Relaxed structures from a DFT study of Co on Ge's site at the 90° Shockley partial in Ge (Fd-3m)

They can include metastable forms and reference structures, such as a clean host or a free molecule. Learned potentials proposed many of the starting structures, and made any amorphous part.

The defect in the dipole's cell (CoGe575, net moment 1 μB), relaxed in r2SCAN:
576
Lattice="19.6782 -19.7375 0.0104 21.9969 19.7375 -0.0297 0 0 16.0607" pbc="T T T"
Ge 20.503 -16.855 0.016
Ge 22.785 -16.017 0.014
Ge 15.732 -13.564 0.013
Ge 22.695 -13.558 0.009
Ge 18.051 -12.737 0.014
Ge 24.975 -12.693 0.005
Ge 11.005 -10.297 0.02
Ge 18.019 -10.269 0.01
Ge 24.949 -10.249 0.001
Ge 20.341 -9.45 0.007
Ge 20.373 -6.986 0.007
Ge 15.73 -6.159 0.002
Ge 22.698 -6.162 0.002
Ge 29.579 -6.191 0.014
Ge 8.61 -6.145 0.013
Ge 8.527 -3.668 0.001
Ge 15.833 -3.689 0.002
Ge 22.804 -3.699 0.003
Ge 29.612 -3.745 0.023
Ge 3.828 -2.879 0.024
Ge 18.206 -2.878 0.001
Ge 25.136 -2.873 -0.009
Ge 18.522 -0.425 0.008
Ge 1.127 0.415 0.034
Ge 35.523 2.82 0.004
Ge 7.674 2.918 -0.005
Ge 21.153 2.874 -0.004
Ge 14.36 3.02 0.014
Ge 30.619 3.586 0.038
Ge 23.5 3.704 -0.003
Ge 37.825 3.707 -0.004
Ge 16.663 3.767 -0.001
Ge 30.645 6.089 0.014
Ge 16.727 6.203 0.001
Ge 23.608 6.166 -0.007
Ge 32.995 6.935 -0.009
Ge 19.034 7.006 -0.01
Ge 25.95 6.976 0.003
Ge 25.985 9.446 0.008
Ge 19.055 9.455 -0.007
Ge 14.473 10.254 0.011
Ge 21.357 10.281 0
Ge 28.316 10.259 0.018
Ge 21.317 12.737 -0.006
Ge 28.288 12.738 0
Ge 16.727 13.503 -0.02
Ge 23.623 13.561 -0.008
Ge 23.522 16.022 -0.009
Ge 18.897 16.832 -0.016
Ge 3.493 -0.415 0.084
Ge 7.95 0.449 0.073
Ge 14.439 12.686 0.051
Ge 31.923 -2.985 0.151
Ge 13.925 0.643 0.274
Ge 32.483 -0.643 0.68
Ge 11.605 0.649 1.304
Ge 34.794 -0.632 1.723
Ge 11.044 3.002 1.84
Ge 12.196 -6.083 1.945
Ge 12.233 -3.578 1.876
Ge 24.34 0.407 1.935
Ge 8.719 7.068 1.935
Ge 17.044 -16.855 2.022
Ge 19.339 -16.016 2.025
Ge 19.233 -13.557 2.018
Ge 26.126 -13.526 1.997
Ge 14.501 -12.795 2.02
Ge 21.536 -12.732 2.015
Ge 14.497 -10.298 2.013
Ge 21.503 -10.273 2.011
Ge 28.383 -10.247 1.978
Ge 16.837 -9.463 2.021
Ge 30.699 -9.494 1.995
Ge 9.836 -9.437 2.03
Ge 23.807 -9.438 2.01
Ge 30.687 -7.075 2.005
Ge 16.873 -6.983 2.022
Ge 23.835 -6.985 2.009
Ge 9.842 -6.927 2.016
Ge 19.218 -6.17 2.017
Ge 26.144 -6.166 2.001
Ge 5.032 -3.691 2.038
Ge 19.326 -3.702 2.02
Ge 26.237 -3.71 2.004
Ge 35.224 -3.021 2.007
Ge 21.675 -2.874 2.008
Ge 28.55 -2.91 2.04
Ge 7.353 -2.828 2.046
Ge 14.677 -2.816 1.987
Ge 21.967 -0.418 1.988
Ge 28.806 -0.446 1.958
Ge 17.492 0.425 2.037
Ge 39.366 0.417 1.988
Ge 4.264 2.887 2.015
Ge 17.721 2.883 2.012
Ge 24.658 2.861 1.991
Ge 34.169 3.531 2.001
Ge 27.052 3.647 1.989
Ge 20.042 3.708 2.007
Ge 6.51 3.769 1.98
Ge 13.273 3.898 1.995
Ge 27.125 6.129 1.999
Ge 34.156 6.053 1.994
Ge 20.147 6.165 2.003
Ge 13.302 6.303 2.007
Ge 29.488 6.921 2.041
Ge 15.613 7.034 2.009
Ge 22.468 6.994 2.001
Ge 29.506 9.426 2.022
Ge 15.615 9.461 2.019
Ge 22.501 9.455 2.005
Ge 17.906 10.278 2
Ge 24.822 10.277 2.012
Ge 17.869 12.722 2.004
Ge 24.792 12.745 2.006
Ge 20.156 13.556 2.003
Ge 27.113 13.577 2.008
Ge 20.052 16.006 1.993
Ge 22.331 16.845 1.996
Ge 22.015 19.308 2.004
Ge 32.975 -6.282 2.098
Ge 15.178 -0.384 2.084
Ge 4.668 0.434 2.09
Ge 31.708 2.764 2.114
Ge 32.959 -3.859 2.159
Ge 7.083 -0.357 2.197
Ge 31.101 0.354 2.414
Ge 11.741 -0.357 3.607
Ge 35.759 0.351 3.827
Ge 11.128 -2.765 3.91
Ge 38.173 -0.44 3.937
Ge 27.664 0.384 3.938
Ge 9.888 3.854 3.861
Ge 9.874 6.277 3.919
Ge 20.512 -16.852 4.032
Ge 22.791 -16.011 4.032
Ge 15.724 -13.584 4.022
Ge 22.69 -13.559 4.023
Ge 18.046 -12.751 4.023
Ge 24.979 -12.728 4.016
Ge 10.998 -10.304 4.034
Ge 18.02 -10.283 4.022
Ge 24.942 -10.283 4.013
Ge 20.342 -9.46 4.019
Ge 27.236 -9.464 3.995
Ge 13.328 -9.429 4.013
Ge 20.376 -6.997 4.018
Ge 27.237 -7.036 4.007
Ge 13.348 -6.924 3.987
Ge 29.548 -6.306 4.01
Ge 22.696 -6.166 4.015
Ge 8.678 -6.058 4.034
Ge 15.711 -6.131 4.027
Ge 29.572 -3.901 4.024
Ge 36.337 -3.774 4.042
Ge 22.801 -3.707 4.011
Ge 15.787 -3.649 4.034
Ge 8.668 -3.536 4.026
Ge 3.797 -2.89 4.034
Ge 18.182 -2.863 4.028
Ge 25.122 -2.882 4.008
Ge 3.474 -0.425 4.038
Ge 25.349 -0.423 3.984
Ge 1.147 0.422 4.013
Ge 20.873 0.418 4.03
Ge 28.16 2.817 4.038
Ge 35.485 2.823 3.981
Ge 14.295 2.908 3.979
Ge 21.165 2.873 4.012
Ge 7.622 3.017 4.014
Ge 16.607 3.712 4.015
Ge 23.514 3.699 3.999
Ge 37.808 3.684 3.99
Ge 16.702 6.166 4.016
Ge 23.618 6.166 4.005
Ge 32.993 6.923 4.015
Ge 19.013 6.982 4.011
Ge 25.963 6.981 4.005
Ge 12.163 7.072 4.011
Ge 19.038 9.435 4.003
Ge 12.157 9.49 4.018
Ge 25.995 9.461 4.018
Ge 14.471 10.244 4.036
Ge 21.34 10.267 4.003
Ge 28.334 10.293 4.021
Ge 21.305 12.723 4.011
Ge 28.333 12.79 4.011
Ge 16.724 13.521 4.024
Ge 23.608 13.548 4.014
Ge 23.501 16.006 4.003
Ge 18.904 16.844 4.002
Ge 18.501 -0.41 4.084
Ge 14.034 0.447 4.062
Ge 30.638 6.081 4.085
Ge 14.453 12.665 4.073
Ge 31.802 -3.005 4.181
Ge 30.605 3.576 4.151
Ge 8.048 0.627 4.301
Ge 31.238 -0.652 4.718
Ge 10.358 0.639 5.341
Ge 28.917 -0.644 5.748
Ge 39.348 0.408 5.943
Ge 10.923 2.981 5.869
Ge 17.015 -16.865 6.033
Ge 19.319 -16.03 6.037
Ge 19.221 -13.568 6.035
Ge 26.124 -13.51 6.038
Ge 14.549 -12.743 6.029
Ge 21.527 -12.743 6.032
Ge 14.523 -10.264 6.016
Ge 21.492 -10.285 6.029
Ge 28.389 -10.258 5.999
Ge 23.797 -9.458 6.021
Ge 30.69 -9.461 6.035
Ge 9.823 -9.445 6.046
Ge 16.857 -9.447 6.026
Ge 16.888 -6.978 6.023
Ge 23.817 -7.009 6.024
Ge 30.683 -7.04 6.043
Ge 9.838 -6.94 6.038
Ge 19.231 -6.167 6.024
Ge 26.122 -6.204 6.016
Ge 12.188 -6.093 6.012
Ge 26.183 -3.766 6.019
Ge 5.012 -3.715 6.031
Ge 19.34 -3.705 6.023
Ge 12.218 -3.589 5.985
Ge 28.486 -3.022 6.006
Ge 21.688 -2.874 6.021
Ge 35.173 -2.923 6.028
Ge 7.314 -2.825 6.021
Ge 34.893 -0.454 5.951
Ge 21.984 -0.42 6.031
Ge 24.317 0.426 6.014
Ge 4.269 2.898 6.029
Ge 17.707 2.874 6.026
Ge 24.631 2.883 6.023
Ge 13.234 3.742 5.996
Ge 20.037 3.701 6.016
Ge 27.003 3.692 6.023
Ge 34.312 3.664 6.027
Ge 6.521 3.791 6.043
Ge 34.226 6.141 6.017
Ge 13.269 6.188 6.003
Ge 20.147 6.164 6.021
Ge 27.098 6.163 6.03
Ge 8.734 7.047 5.954
Ge 15.577 6.99 6.025
Ge 22.473 6.989 6.015
Ge 15.601 9.429 6.04
Ge 22.473 9.454 6.016
Ge 29.477 9.451 6.044
Ge 17.905 10.243 6.017
Ge 24.804 10.254 6.028
Ge 17.877 12.685 6.014
Ge 24.782 12.724 6.021
Ge 20.16 13.541 6.026
Ge 27.099 13.556 6.017
Ge 20.061 16.004 6.013
Ge 22.34 16.847 6.012
Ge 22.035 19.315 5.984
Ge 32.983 -6.268 6.087
Ge 32.956 -3.846 6.14
Ge 14.631 -2.815 6.067
Ge 6.802 -0.386 6.13
Ge 4.498 0.429 6.07
Ge 17.32 0.43 6.093
Ge 31.988 2.8 6.139
Ge 29.455 6.964 6.058
Ge 14.894 -0.347 6.202
Ge 32.614 0.386 6.433
Ge 10.227 -0.391 7.621
Ge 27.946 0.347 7.85
Ge 10.848 -2.804 7.917
Ge 36.04 0.38 7.925
Ge 9.891 3.841 7.91
Ge 20.502 -16.856 8.046
Ge 22.785 -16.019 8.044
Ge 15.733 -13.564 8.043
Ge 22.694 -13.559 8.04
Ge 18.051 -12.736 8.044
Ge 24.974 -12.694 8.036
Ge 18.02 -10.269 8.04
Ge 24.949 -10.25 8.032
Ge 13.339 -9.455 8.026
Ge 20.342 -9.45 8.037
Ge 27.252 -9.432 8.007
Ge 13.374 -6.967 8.002
Ge 20.374 -6.986 8.037
Ge 27.271 -6.992 8.024
Ge 15.729 -6.16 8.033
Ge 22.698 -6.163 8.033
Ge 29.579 -6.192 8.045
Ge 8.606 -6.147 8.043
Ge 36.327 -3.801 8.01
Ge 8.523 -3.67 8.03
Ge 15.832 -3.69 8.033
Ge 22.805 -3.699 8.033
Ge 18.204 -2.879 8.031
Ge 25.136 -2.874 8.024
Ge 18.521 -0.426 8.038
Ge 25.52 -0.427 7.957
Ge 38.343 -0.44 7.987
Ge 20.854 0.417 8.017
Ge 28.204 2.816 7.988
Ge 35.524 2.818 8.035
Ge 7.673 2.917 8.025
Ge 21.152 2.871 8.029
Ge 14.359 3.019 8.044
Ge 23.492 3.712 8.03
Ge 37.826 3.707 8.027
Ge 16.662 3.766 8.031
Ge 30.643 6.09 8.048
Ge 16.726 6.202 8.031
Ge 9.867 6.263 7.964
Ge 32.993 6.935 8.022
Ge 12.168 7.037 8.006
Ge 19.031 7.013 8.031
Ge 25.929 6.986 8.037
Ge 12.168 9.458 8.014
Ge 19.089 9.463 8.016
Ge 21.322 12.679 8.024
Ge 28.28 12.736 8.033
Ge 16.732 13.502 8.016
Ge 23.612 13.551 8.033
Ge 23.519 16.016 8.021
Ge 18.901 16.828 8.017
Ge 11.001 -10.297 8.05
Ge 29.613 -3.746 8.055
Ge 3.826 -2.882 8.054
Ge 3.491 -0.417 8.114
Ge 1.126 0.413 8.063
Ge 7.949 0.448 8.103
Ge 30.617 3.587 8.07
Ge 23.585 6.183 8.052
Ge 25.923 9.456 8.077
Ge 21.439 10.2 8.113
Ge 14.472 10.253 8.051
Ge 28.28 10.258 8.057
Ge 14.441 12.686 8.084
Ge 31.924 -2.986 8.182
Ge 13.925 0.641 8.304
Ge 32.484 -0.643 8.712
Ge 11.605 0.648 9.334
Ge 34.794 -0.634 9.753
Ge 12.23 -3.579 9.906
Ge 11.045 3.002 9.87
Ge 19.232 -13.557 10.048
Ge 26.125 -13.526 10.028
Ge 14.501 -12.795 10.05
Ge 21.536 -12.732 10.045
Ge 14.498 -10.298 10.042
Ge 21.502 -10.273 10.041
Ge 28.381 -10.248 10.011
Ge 16.838 -9.463 10.05
Ge 30.697 -9.494 10.029
Ge 23.806 -9.439 10.041
Ge 30.688 -7.075 10.037
Ge 23.834 -6.986 10.04
Ge 9.839 -6.928 10.046
Ge 19.218 -6.169 10.047
Ge 26.145 -6.167 10.032
Ge 12.194 -6.084 9.975
Ge 26.237 -3.712 10.034
Ge 35.226 -3.022 10.038
Ge 21.675 -2.873 10.038
Ge 14.675 -2.818 10.018
Ge 21.967 -0.416 10.018
Ge 28.807 -0.447 9.988
Ge 24.338 0.413 9.965
Ge 39.367 0.417 10.018
Ge 4.263 2.886 10.045
Ge 17.719 2.879 10.042
Ge 24.654 2.871 10.023
Ge 34.17 3.531 10.031
Ge 20.038 3.704 10.035
Ge 27.048 3.656 10.019
Ge 6.51 3.768 10.01
Ge 13.275 3.899 10.026
Ge 27.114 6.139 10.029
Ge 34.156 6.053 10.024
Ge 20.17 6.163 10.027
Ge 13.305 6.304 10.038
Ge 15.618 7.036 10.04
Ge 8.719 7.068 9.966
Ge 22.441 7.13 10.021
Co 22.496 9.455 10.03
Ge 17.939 10.27 10.028
Ge 17.883 12.716 10.034
Ge 24.789 12.732 10.041
Ge 20.179 13.534 10.03
Ge 27.11 13.576 10.04
Ge 20.057 15.991 10.022
Ge 22.332 16.843 10.025
Ge 22.015 19.307 10.034
Ge 17.044 -16.855 10.053
Ge 19.339 -16.016 10.055
Ge 9.829 -9.438 10.058
Ge 16.873 -6.983 10.052
Ge 32.977 -6.283 10.13
Ge 5.028 -3.69 10.068
Ge 19.326 -3.701 10.05
Ge 28.55 -2.91 10.07
Ge 7.353 -2.829 10.076
Ge 15.177 -0.387 10.114
Ge 4.668 0.433 10.119
Ge 17.489 0.421 10.067
Ge 31.709 2.764 10.144
Ge 29.48 6.922 10.071
Ge 29.494 9.427 10.05
Ge 15.635 9.462 10.051
Ge 24.676 10.26 10.08
Ge 32.959 -3.859 10.19
Ge 7.082 -0.356 10.228
Ge 31.101 0.355 10.445
Ge 11.741 -0.357 11.638
Ge 11.129 -2.765 11.941
Ge 35.76 0.35 11.857
Ge 9.89 3.854 11.891
Ge 9.876 6.278 11.95
Ge 24.978 -12.728 12.046
Ge 24.94 -10.283 12.044
Ge 20.341 -9.46 12.049
Ge 27.234 -9.465 12.026
Ge 13.33 -9.429 12.04
Ge 20.375 -6.997 12.048
Ge 27.236 -7.037 12.038
Ge 13.348 -6.924 12.017
Ge 29.547 -6.306 12.04
Ge 22.696 -6.165 12.045
Ge 22.801 -3.706 12.042
Ge 25.123 -2.881 12.036
Ge 25.349 -0.422 12.012
Ge 38.175 -0.442 11.966
Ge 1.147 0.423 12.043
Ge 27.664 0.386 11.966
Ge 35.485 2.822 12.011
Ge 14.297 2.91 12.01
Ge 21.166 2.877 12.039
Ge 7.622 3.017 12.044
Ge 16.611 3.715 12.044
Ge 23.508 3.719 12.025
Ge 37.807 3.685 12.02
Ge 16.71 6.169 12.045
Ge 23.598 6.2 11.998
Ge 32.993 6.924 12.043
Ge 19.023 6.991 12.025
Ge 25.95 6.994 12.033
Ge 12.165 7.072 12.042
Ge 19.114 9.444 12.016
Ge 12.162 9.491 12.047
Ge 25.983 9.477 12.023
Ge 21.474 10.222 11.96
Ge 21.32 12.691 12.041
Ge 28.335 12.79 12.04
Ge 16.73 13.518 12.048
Ge 23.608 13.556 12.038
Ge 23.502 16.013 12.035
Ge 18.907 16.841 12.027
Ge 20.511 -16.851 12.062
Ge 22.791 -16.011 12.062
Ge 15.725 -13.583 12.052
Ge 22.689 -13.559 12.053
Ge 18.045 -12.75 12.054
Ge 11 -10.304 12.06
Ge 18.019 -10.283 12.052
Ge 8.68 -6.057 12.065
Ge 15.711 -6.131 12.057
Ge 29.572 -3.901 12.054
Ge 36.338 -3.776 12.072
Ge 15.787 -3.648 12.065
Ge 8.668 -3.535 12.056
Ge 3.8 -2.887 12.066
Ge 18.182 -2.863 12.059
Ge 3.474 -0.422 12.069
Ge 18.501 -0.408 12.115
Ge 14.036 0.447 12.092
Ge 20.873 0.419 12.061
Ge 28.159 2.818 12.064
Ge 30.638 6.082 12.111
Ge 14.48 10.244 12.064
Ge 28.332 10.295 12.051
Ge 14.458 12.665 12.102
Ge 31.802 -3.004 12.211
Ge 30.605 3.577 12.179
Ge 8.048 0.628 12.331
Ge 31.237 -0.652 12.748
Ge 10.359 0.639 13.372
Ge 28.916 -0.643 13.776
Ge 10.924 2.981 13.899
Ge 14.523 -10.263 14.045
Ge 28.389 -10.257 14.028
Ge 26.122 -6.203 14.045
Ge 12.19 -6.091 14.042
Ge 26.182 -3.766 14.048
Ge 12.219 -3.588 14.016
Ge 28.485 -3.022 14.035
Ge 34.893 -0.454 13.982
Ge 24.317 0.43 14.038
Ge 39.348 0.409 13.973
Ge 24.631 2.888 14.044
Ge 13.235 3.743 14.026
Ge 20.039 3.705 14.045
Ge 27.004 3.693 14.049
Ge 34.227 6.141 14.045
Ge 13.273 6.189 14.033
Ge 20.152 6.168 14.039
Ge 27.102 6.163 14.047
Ge 8.734 7.047 13.985
Ge 22.478 6.992 14.038
Ge 17.932 10.243 14.026
Ge 17.881 12.686 14.042
Ge 24.787 12.727 14.042
Ge 20.16 13.548 14.04
Ge 27.104 13.559 14.047
Ge 20.062 16.009 14.039
Ge 22.34 16.852 14.043
Ge 22.035 19.319 14.015
Ge 17.015 -16.864 14.063
Ge 19.318 -16.029 14.068
Ge 19.221 -13.568 14.065
Ge 26.124 -13.51 14.068
Ge 14.549 -12.742 14.059
Ge 21.527 -12.743 14.062
Ge 21.491 -10.285 14.06
Ge 23.795 -9.458 14.051
Ge 30.691 -9.461 14.062
Ge 9.834 -9.444 14.071
Ge 16.857 -9.447 14.056
Ge 16.889 -6.977 14.053
Ge 23.816 -7.008 14.054
Ge 30.683 -7.04 14.072
Ge 9.841 -6.939 14.068
Ge 32.983 -6.267 14.113
Ge 19.231 -6.167 14.054
Ge 5.015 -3.712 14.062
Ge 19.341 -3.704 14.053
Ge 21.688 -2.872 14.05
Ge 35.173 -2.922 14.056
Ge 7.316 -2.823 14.053
Ge 14.632 -2.814 14.098
Ge 21.985 -0.418 14.062
Ge 4.499 0.431 14.101
Ge 17.321 0.432 14.124
Ge 4.27 2.9 14.059
Ge 17.709 2.876 14.055
Ge 34.312 3.664 14.056
Ge 6.521 3.792 14.073
Ge 15.583 6.99 14.052
Ge 29.458 6.965 14.085
Ge 15.618 9.429 14.061
Ge 22.495 9.458 14.05
Ge 29.493 9.452 14.065
Ge 24.824 10.256 14.056
Ge 32.956 -3.846 14.17
Ge 6.802 -0.384 14.161
Ge 14.895 -0.346 14.232
Ge 31.988 2.8 14.167
Ge 32.613 0.387 14.462
Ge 10.228 -0.39 15.651
Ge 10.85 -2.803 15.947
Ge 27.946 0.346 15.879
Ge 9.891 3.842 15.94
Ge 27.252 -9.431 16.036
Ge 13.375 -6.966 16.033
Ge 36.326 -3.798 16.039
Ge 25.52 -0.426 15.984
Ge 38.342 -0.437 16.016
Ge 20.856 0.421 16.048
Ge 36.039 0.381 15.955
Ge 28.206 2.815 16.015
Ge 9.868 6.264 15.993
Ge 12.168 7.037 16.035
Ge 12.17 9.458 16.038
Ge 13.342 -9.454 16.057
Ge 27.271 -6.99 16.053
